Relaxed structures from a DFT study of C on O's site next to C on O's site in ZrO2 (P21/c); on the O site with 4 Zr at 2.15 to 2.27 Å and the O site with 3 Zr at 2.05 to 2.16 Å

They can include metastable forms, forms that only their symmetry keeps from distorting, and reference structures, such as a clean host or a free molecule. Many lattices were held, and may come from another functional. Learned potentials proposed many of the starting structures, and made any amorphous part.

A supercell with the defect (2 C, 94 O and 48 Zr atoms, charge -2), relaxed in r2SCAN:
144
Lattice="-4.2917 -10.4497 -5.2508 4.2917 -10.4497 5.2508 -11.1685 5.2249 5.2802" pbc="T T T"
Zr -3.506 -10.326 -3.828
O -5.001 -9.137 -2.773
O -4.481 -6.596 -2.517
O -4.482 -11.792 -2.391
O -2.579 -14.765 -1.821
O -2.658 -9.579 -1.847
O -7.785 -9.528 -1.785
O -2.632 -4.413 -1.805
Zr -6.067 -10.651 -1.467
Zr -6.006 -5.392 -1.512
Zr -3.815 -8.085 -1.131
Zr -8.969 -8.032 -1.076
Zr -3.792 -13.305 -1.042
O -2.115 -17.371 -0.8
O -7.249 -12.161 -0.759
O -2.101 -12.174 -0.764
O -2.094 -6.992 -0.803
O -12.489 -6.922 -0.79
O -7.25 -6.919 -0.78
C -1.435 -1.879 -0.741
O -0.239 -19.49 -0.184
O -5.397 -14.408 -0.066
O -0.228 -14.383 -0.144
O -10.549 -9.17 -0.109
O -5.39 -9.167 -0.103
O -0.257 -9.213 -0.129
O -10.548 -3.967 -0.092
O -5.421 -3.966 -0.089
O -0.219 -4.156 -0.043
C -0.245 -1.302 0.006
O -10.102 -6.498 0.133
O -4.896 -6.503 0.108
O -4.92 -11.719 0.185
O -3.045 -13.963 0.837
O -8.203 -8.716 0.829
O -3.059 -8.748 0.804
O -13.367 -3.55 0.793
O -8.214 -3.49 0.843
O -3.139 -3.448 0.857
Zr -1.33 -18.054 1.098
Zr -1.294 -12.868 1.137
Zr -6.487 -12.841 1.145
Zr -11.705 -7.629 1.09
Zr -6.479 -7.608 1.098
Zr -1.35 -7.629 1.117
Zr -11.67 -2.418 1.128
Zr -6.441 -2.409 1.082
Zr -1.4 -2.455 1.371
Zr 0.907 -15.445 1.527
Zr -9.408 -10.219 1.539
Zr 0.873 -10.227 1.483
Zr -9.416 -5.011 1.539
Zr -4.28 -5.008 1.503
Zr 0.915 -5.043 1.527
Zr -4.253 -15.461 1.568
Zr -4.226 -10.241 1.56
Zr -4.248 0.23 1.552
O -2.545 -16.573 1.839
O -12.907 -6.152 1.843
O -7.689 -6.114 1.829
O -2.524 -6.095 1.814
O -7.671 -0.873 1.81
O -2.508 -11.364 1.855
O -7.683 -11.331 1.855
O -2.602 -0.905 1.95
O -0.683 -14.381 2.455
O -5.821 -14.322 2.55
O -10.974 -9.099 2.512
O -5.813 -9.109 2.525
O -0.703 -9.114 2.506
O -10.989 -3.896 2.53
O -5.824 -3.89 2.522
O -5.824 1.353 2.52
O -0.621 -3.961 2.618
O -0.124 -11.787 2.741
O -10.534 -6.565 2.749
O -5.343 -6.571 2.727
O -5.358 -1.344 2.745
O -5.357 -17.014 2.769
O -10.483 -11.757 2.759
O -5.346 -11.787 2.792
O -0.205 -6.585 2.762
O -10.501 -1.362 2.773
O -8.626 -14.762 3.409
O 1.615 -9.533 3.402
O -3.469 -4.314 3.428
O -8.671 0.89 3.449
O -3.484 -14.782 3.459
O -8.644 -9.559 3.458
O -3.471 -9.577 3.456
O -8.654 -4.366 3.453
Zr -1.721 -10.699 3.743
Zr -12.123 -5.456 3.728
Zr -6.919 -5.45 3.73
Zr -6.961 -0.19 3.719
Zr -6.959 -15.911 3.754
Zr -12.053 -10.659 3.758
Zr -6.913 -10.656 3.763
Zr -1.771 -5.446 3.755
Zr -12.067 -0.266 3.77
Zr -4.677 -2.817 4.147
Zr -9.801 -13.255 4.157
Zr -4.681 -13.282 4.188
Zr 0.892 -13.119 4.21
Zr -4.682 -8.067 4.157
Zr -9.838 -8.038 4.156
Zr 0.459 -8.047 4.162
Zr -9.845 -2.85 4.172
Zr -10.051 2.439 4.194
O -8.098 -6.973 4.442
O -2.966 -6.959 4.446
O -8.114 -1.734 4.437
O -8.103 -12.157 4.479
O -2.946 -12.176 4.466
O -1.111 -9.17 5.142
O -6.241 -3.951 5.114
O -6.256 -9.172 5.16
O -5.766 -6.49 5.33
O -10.926 -11.678 5.39
O -5.786 -11.723 5.405
O -0.567 -11.692 5.369
O -10.929 -6.505 5.381
O -0.635 -6.492 5.391
O -10.913 -1.375 5.422
O -5.775 -1.254 5.372
O -3.903 -3.488 6.046
O -9.086 -8.693 6.104
O -3.924 -8.713 6.067
O 1.24 -8.731 6.056
O -9.068 -3.487 6.068
O -9.101 1.709 6.068
Zr -7.343 -2.367 6.333
Zr -7.357 -7.592 6.391
Zr -2.2 -7.626 6.365
Zr -5.087 -5.011 6.74
Zr -5.109 -10.224 6.817
O -8.533 -6.027 6.978
O -8.555 -11.37 7.094
O -3.358 -6.089 7.058
O -8.525 -0.895 7.095
O -6.606 -3.805 7.7
O -6.723 -9.123 7.783
O -6.142 -6.52 7.9
Zr -7.745 -5.253 8.863
